Relaxed structures from a DFT study of an ordered monolayer of the thiol C18H38S (R-SH → RS* + ½ H2, R = octadecyl) on bare TiN(100)

They can include metastable forms, forms that only their symmetry keeps from distorting, and reference structures, such as a clean host or a free molecule. Many lattices were held, and may come from another functional. Learned potentials proposed many of the starting structures, and made any amorphous part.

A slab (36 C, 74 H, 28 N, 2 S and 28 Ti atoms), relaxed in rev-vdW-DF2 with the first 28 atoms held:
168
Lattice="-5.7992 7.4561 0 -5.7992 -3.3138 0 0 0 48" pbc="T T F"
Ti -6.214 -1.243 1
N -4.142 -0.829 1
Ti -2.071 -0.414 1
N 0 0 1
N -6.628 0.828 1
Ti -4.557 1.243 1
N -2.485 1.657 1
N -9.113 2.485 1
Ti -7.042 2.9 1
N -4.971 3.314 1
Ti -2.9 3.728 1
Ti -9.527 4.556 1
N -7.456 4.971 1
Ti -5.385 5.385 1
N -6.214 -1.243 3.112
Ti -4.142 -0.829 3.112
N -2.071 -0.414 3.112
Ti 0 0 3.112
Ti -6.628 0.828 3.112
N -4.557 1.243 3.112
Ti -2.485 1.657 3.112
Ti -9.113 2.485 3.112
N -7.042 2.9 3.112
Ti -4.971 3.314 3.112
N -2.9 3.728 3.112
N -9.527 4.557 3.112
Ti -7.456 4.971 3.112
N -5.385 5.385 3.112
Ti -6.21 -1.237 5.243
Ti -2.083 -0.411 5.215
N -0.002 0.002 5.241
Ti -4.546 1.253 5.23
Ti -7.049 2.891 5.239
Ti -2.909 3.717 5.231
Ti -9.529 4.559 5.233
N -7.455 4.968 5.242
Ti -5.369 5.382 5.211
N -4.144 -0.824 5.269
N -6.628 0.828 5.255
N -2.482 1.653 5.27
N -9.111 2.482 5.268
N -4.974 3.316 5.27
Ti -5.788 -3.294 7.242
Ti -7.47 4.954 7.235
N -2.018 -0.455 7.263
N -8.653 0.367 7.305
Ti -6.635 0.83 7.257
N -4.599 1.286 7.297
N -5.434 5.417 7.251
N -6.209 -1.241 7.412
Ti -4.133 -0.81 7.368
Ti -2.499 1.617 7.369
Ti -9.13 2.473 7.373
N -7.05 2.9 7.408
Ti -4.954 3.351 7.366
N -9.527 4.56 7.419
S -3.444 0.42 9.55
S -4.315 4.789 9.535
H -0.244 0.229 9.803
H -6.995 1.703 9.904
H -7.77 5.973 9.956
H -2.736 3.085 10.2
C -2.175 -0.524 10.473
C -8.826 0.755 10.61
C -0.872 0.232 10.723
C -7.597 1.631 10.834
H -1.087 1.297 10.925
H -7.904 2.67 11.064
H -9.71 4.31 11.151
H -4.858 1.902 11.322
H -2.642 -0.788 11.438
H -3.522 3.875 11.576
H -6.457 0.026 11.72
H -5.732 6.001 11.693
C -5.871 7.083 11.877
C -6.735 1.07 11.966
C -10.305 4.421 12.08
H -4.636 -1.944 12.233
C -5.46 1.857 12.246
H -5.711 2.9 12.516
H -7.56 4.424 12.61
H -2.675 1.822 12.672
H -0.668 -0.282 12.806
H -7.347 1.011 12.887
H -4.464 0.146 13.111
H -9.389 2.741 13.089
C -9.538 3.826 13.262
C -4.631 1.214 13.359
C -8.186 4.489 13.521
C -3.279 1.882 13.598
H -8.342 5.572 13.7
H -3.431 2.962 13.791
H -6.325 -1.473 14.055
H -5.455 4.506 14.053
H -10.161 3.9 14.175
H -5.214 1.213 14.301
H -7.268 2.807 14.527
H -2.352 0.189 14.578
C -7.427 3.889 14.705
C -2.493 1.273 14.758
C -6.931 -1.383 14.977
C -6.079 4.561 14.966
H -7.073 -0.296 15.136
H -6.239 5.642 15.151
H -4.182 -1.416 15.456
H -9.135 1.215 15.469
H -8.054 3.956 15.615
H -3.092 1.346 15.686
H -0.214 0.259 16.001
H -5.17 2.871 15.968
C -5.312 3.956 16.143
C -6.154 -1.967 16.156
C -4.793 -1.308 16.373
C -3.952 4.61 16.385
H -4.932 -0.218 16.515
H -9.892 2.382 16.554
H -7.004 1.239 16.889
H -7.845 6.113 16.875
H -6.76 -1.873 17.078
H -5.927 4.034 17.061
H -3.058 2.921 17.404
H -9.689 4.486 17.426
C -4.026 -1.879 17.565
C -3.19 4.009 17.566
C -2.663 -1.226 17.787
C -7.622 1.339 17.802
H -2.797 -0.134 17.92
H -7.753 2.428 17.957
H -4.877 1.277 18.336
H -5.717 6.177 18.317
H -4.639 -1.77 18.481
H -3.802 4.104 18.484
H -6.739 -0.344 18.838
H -7.578 4.569 18.854
C -6.871 0.745 18.993
C -7.709 5.661 18.988
C -5.506 1.388 19.24
C -6.343 6.306 19.221
H -0.671 -0.056 19.343
H -5.636 2.48 19.38
H -2.772 1.329 19.799
H -9.405 2.913 19.764
H -7.493 0.844 19.904
H -8.33 5.777 19.897
H -4.646 -0.285 20.309
H -5.493 4.645 20.315
C -4.772 0.807 20.448
C -5.606 5.741 20.436
C -3.406 1.443 20.7
C -10.03 3.051 20.668
H -3.531 2.535 20.842
H -10.138 4.146 20.796
H -7.278 2.962 21.227
H -6.459 -1.915 21.276
H -6.229 5.881 21.341
H -5.402 0.926 21.351
H -9.194 1.377 21.749
H -2.55 -0.232 21.763
C -2.676 0.857 21.91
C -9.301 2.47 21.881
C -7.927 3.099 22.108
C -1.314 1.503 22.157
H -8.013 4.184 22.285
H -7.218 -0.732 22.36
H -3.313 0.971 22.807
H -9.929 2.607 22.781
H -6.593 -2.265 23.015
H -7.412 2.657 22.976

A slab (36 C, 74 H, 28 N, 2 S and 28 Ti atoms), relaxed in rev-vdW-DF2 with the first 28 atoms held:
168
Lattice="-5.7992 7.4561 0 -5.7992 -3.3138 0 0 0 48" pbc="T T F"
Ti -6.214 -1.243 1
N -4.142 -0.829 1
Ti -2.071 -0.414 1
N 0 0 1
N -6.628 0.828 1
Ti -4.557 1.243 1
N -2.485 1.657 1
N -9.113 2.485 1
Ti -7.042 2.9 1
N -4.971 3.314 1
Ti -2.9 3.728 1
Ti -9.527 4.556 1
N -7.456 4.971 1
Ti -5.385 5.385 1
N -6.214 -1.243 3.112
Ti -4.142 -0.829 3.112
N -2.071 -0.414 3.112
Ti 0 0 3.112
Ti -6.628 0.828 3.112
N -4.557 1.243 3.112
Ti -2.485 1.657 3.112
Ti -9.113 2.485 3.112
N -7.042 2.9 3.112
Ti -4.971 3.314 3.112
N -2.9 3.728 3.112
N -9.527 4.557 3.112
Ti -7.456 4.971 3.112
N -5.385 5.385 3.112
Ti -6.224 -1.247 5.226
Ti -2.044 -0.391 5.242
Ti -4.556 1.238 5.243
N -9.116 2.486 5.249
Ti -7.052 2.879 5.24
N -4.977 3.311 5.248
Ti -2.892 3.719 5.223
Ti -9.548 4.562 5.208
N -7.459 4.971 5.247
Ti -5.386 5.395 5.216
N -5.798 -3.313 5.257
N -4.134 -0.824 5.256
N -6.627 0.823 5.275
N -2.489 1.661 5.275
Ti -4.991 3.291 7.246
Ti -7.443 4.973 7.247
N -6.17 -1.264 7.259
Ti -4.126 -0.819 7.265
Ti -9.136 2.499 7.267
N -2.966 3.768 7.27
N -9.49 4.572 7.272
N -5.398 5.358 7.321
N -2.058 -0.411 7.425
Ti -6.648 0.807 7.375
N -4.559 1.24 7.419
Ti -2.464 1.68 7.385
N -7.056 2.896 7.42
Ti -11.587 4.141 7.419
S -7.371 -0.479 9.545
H -9.002 1.321 9.75
S -10.666 4.19 9.684
H -4.713 2.682 9.881
H -7.702 5.868 10.283
C -8.694 0.465 10.381
H -6.14 5.019 10.379
C -4.117 2.956 10.782
H -3.322 0.942 10.89
C -6.786 5.753 10.897
C -6.053 7.095 11.014
H -0.966 0.477 11.101
H -8.227 0.9 11.279
H -5.797 0.856 11.431
H -4.771 3.605 11.395
C -3.802 1.679 11.562
H -7.304 3.14 11.713
H -8.854 3.975 11.818
H -11.243 3.774 11.936
H -4.334 -0.99 12.222
C -5.035 1.054 12.21
H -3.054 1.912 12.346
C -7.871 3.877 12.315
C -7.144 5.22 12.29
H -7.751 5.977 12.824
H -6.716 -1.079 12.935
C -4.724 -0.247 12.946
H -5.482 1.78 12.919
H -6.203 5.126 12.87
H -8.22 1.26 13.218
H -9.772 2.1 13.348
C -5.929 -0.838 13.676
H -3.911 -0.066 13.678
C -8.046 3.347 13.741
H -5.11 -2.835 13.813
C -8.772 2.005 13.819
H -7.048 3.243 14.213
H -8.59 4.097 14.348
H -6.36 -0.075 14.355
H -1.773 0.372 14.415
C -5.586 -2.091 14.48
H -3.344 2.711 14.596
H -4.877 3.555 14.855
H -4.823 -1.836 15.241
C -0.989 0.581 15.169
C -8.925 1.453 15.235
H -6.02 6.017 15.174
C -3.857 3.425 15.27
H -7.92 1.332 15.686
H -1.433 1.301 15.884
H -9.46 2.185 15.87
H -8.437 5.924 15.913
C -6.435 6.743 15.9
H -4.176 0.763 16.014
H -5.707 1.602 16.302
H -6.865 4.076 16.578
C -7.614 6.105 16.632
H -5.624 6.947 16.628
C -4.68 1.472 16.7
C -3.953 2.815 16.668
H -2.931 2.685 17.077
H -4.463 3.524 17.347
C -7.252 4.794 17.328
H -2.213 -0.637 17.379
H -9.256 3.985 17.38
H -4.969 -1.198 17.468
H -6.502 -0.361 17.75
H -7.664 2.132 18.016
H -6.418 4.977 18.035
C -5.474 -0.485 18.147
C -4.753 0.861 18.099
C -8.418 4.16 18.083
H -3.725 0.739 18.494
H -5.258 1.571 18.782
C -8.051 2.845 18.769
H -8.797 4.874 18.839
H -4.249 5.335 18.813
H -5.77 -3.147 18.93
H -1.499 1.015 19.2
H -8.465 0.177 19.463
C -9.216 2.205 19.521
H -7.216 3.026 19.476
C -6.274 -2.426 19.603
C -5.546 -1.084 19.55
H -4.519 -1.208 19.949
H -6.049 -0.37 20.229
C -8.844 0.895 20.215
H -9.605 2.92 20.271
H -5.048 3.399 20.287
H -6.613 5.694 20.387
H -2.33 -0.894 20.664
H -8.004 1.08 20.914
H -3.461 1.547 20.894
C -0.557 0.295 21.009
C -4.203 3.572 20.982
C -7.105 6.42 21.063
H -11.133 4.298 21.409
H -1.049 1.022 21.684
C -3.83 2.254 21.66
H -4.575 4.286 21.743
H -5.844 1.429 21.752
H -7.432 3.743 21.85
H -8.965 4.601 22.127
H -2.982 2.429 22.349
C -4.991 1.619 22.424
C -7.932 4.485 22.494
C -7.194 5.823 22.467
H -4.703 0.656 22.877
H -6.173 5.695 22.872
H -1.901 -0.913 23.136
H -5.347 2.282 23.23
H -7.983 4.065 23.511
